Relaxed point defects in Pt2PbSb (Pmmn)

Each is one defect in a periodic cell, named by the atoms that it adds and removes. Nearby atoms may have rearranged, and its site needn't be the most stable one. Unless it was free, the lattice is the bulk crystal's, which may come from another functional.

One interstitial H atom (HPb8Pt16Sb8), relaxed in r2SCAN with the lattice free:
33
Lattice="-0.0522 -5.5316 -7.4311 0.0522 -5.5316 7.4311 -8.5259 5.5316 -0.0606" pbc="T T T"
Pt -3.287 -2.772 -5.797
Pt -7.502 0.002 -5.833
Pb -1.081 -6.916 -4.372
Pb -5.399 -1.385 -4.39
Pb -3.199 -4.106 -3.202
Pb -7.456 1.398 -3.238
Pt -1.09 -8.301 -1.822
Pt -1.09 -5.531 -1.822
Pt -5.36 -2.759 -1.816
Pt -1.054 -2.761 -1.79
Pt -5.36 -0.01 -1.816
Pt -5.331 -5.514 -1.745
Sb -7.512 -1.385 -0.782
Sb -3.212 -6.916 -0.705
Sb -3.211 -1.385 -0.733
Sb -7.466 4.147 -0.74
Sb -1.075 -9.681 0.541
Sb -1.075 -4.151 0.541
Sb -5.324 -4.101 0.572
Sb -5.324 1.332 0.572
Pt -3.235 -5.528 1.634
Pt -7.537 -2.799 1.609
Pt -3.136 -2.775 1.621
Pt -7.537 0.03 1.609
Pt -3.136 0.006 1.621
Pt -7.449 2.76 1.599
H -7.012 -1.385 2.449
Pb -1.177 -6.916 3.082
Pb -4.978 -1.385 3.237
Pb -3.147 -4.195 4.229
Pb -7.404 1.364 4.193
Pt -1.002 -5.539 5.641
Pt -5.279 -2.787 5.686
